Relaxed point defects in Sr2FeTiO6 (P4/mmm)

Each is one defect in a periodic cell, named by the atoms that it adds and removes. Nearby atoms may have rearranged, and its site needn't be the most stable one. Unless it was free, the lattice is the bulk crystal's, which may come from another functional.

One O vacancy (Fe8O47Sr16Ti8, net moment 34 μB), relaxed in r2SCAN+U:
79
Lattice="0 -7.7836 7.7198 -7.7836 0 7.7198 -15.5671 -15.5671 15.4396" pbc="T T T"
Ti -3.892 -3.883 3.86
O -1.948 -3.882 3.908
O -3.892 -1.946 3.86
Ti -3.892 -0.008 3.86
Sr -5.843 -5.838 5.832
O -3.92 -3.887 5.804
Sr -5.826 -1.956 5.819
Fe -7.784 -7.753 7.72
O -5.897 -7.779 7.72
Fe -3.904 -7.774 7.72
O -1.86 -7.671 7.72
O -7.784 -5.838 7.72
O -3.921 -5.838 7.72
Fe -7.784 -3.923 7.72
O -5.897 -3.897 7.72
Fe -3.904 -3.902 7.72
O -7.784 -1.999 7.72
Fe -7.784 -0.117 7.72
O -3.92 -7.789 9.636
Sr -5.843 -5.838 9.608
O -7.784 -7.759 9.705
O -7.784 -3.916 9.705
Ti -11.675 -11.667 11.58
Ti -7.784 -11.687 11.602
O -11.675 -9.729 11.58
O -7.784 -9.729 11.58
Ti -11.675 -7.792 11.58
O -9.732 -7.793 11.627
Ti -7.784 -7.772 11.558
O -5.835 -7.793 11.627
O -11.675 -5.838 11.58
O -7.784 -5.838 11.606
Ti -7.784 -3.904 11.558
O -11.647 -11.67 13.524
O -7.784 -11.7 13.454
Sr -13.61 -9.719 13.539
Sr -9.741 -9.74 13.539
O -11.704 -7.789 13.524
Sr -9.794 -5.838 13.482
Sr -9.724 -13.621 13.551
O -7.784 -7.638 13.616
Fe -11.663 -15.557 15.44
O -9.67 -15.562 15.44
O -13.707 -15.454 15.44
O -11.646 -13.621 15.44
O -13.707 -11.788 15.44
Fe -11.663 -11.685 15.44
O -9.67 -11.68 15.44
Fe -15.567 -11.558 15.44
O -15.567 -9.676 15.44
O -11.675 -9.729 15.44
O -15.567 -15.422 17.264
Sr -9.724 -13.621 17.328
O -15.567 -11.821 17.264
Sr -13.61 -9.719 17.34
Sr -9.741 -9.74 17.34
O -11.647 -15.572 17.356
Sr -13.556 -13.621 17.397
O -11.647 -11.67 17.356
O -13.619 -19.449 19.347
O -15.567 -17.513 19.299
O -17.516 -15.577 19.252
Ti -15.567 -15.555 19.322
O -13.619 -15.577 19.252
O -19.459 -13.621 19.299
O -15.567 -13.621 19.273
O -17.516 -11.666 19.252
O -13.619 -11.666 19.252
O -19.431 -15.572 21.243
O -15.567 -15.543 21.174
Sr -21.34 -13.621 21.202
O -15.567 -19.604 21.335
Sr -17.525 -17.502 21.259
O -17.427 -19.572 23.159
O -19.459 -17.513 23.159
Sr -17.578 -21.405 25.116
O -19.487 -19.454 25.075
Sr -21.393 -17.524 25.06
Sr -17.525 -17.502 25.06
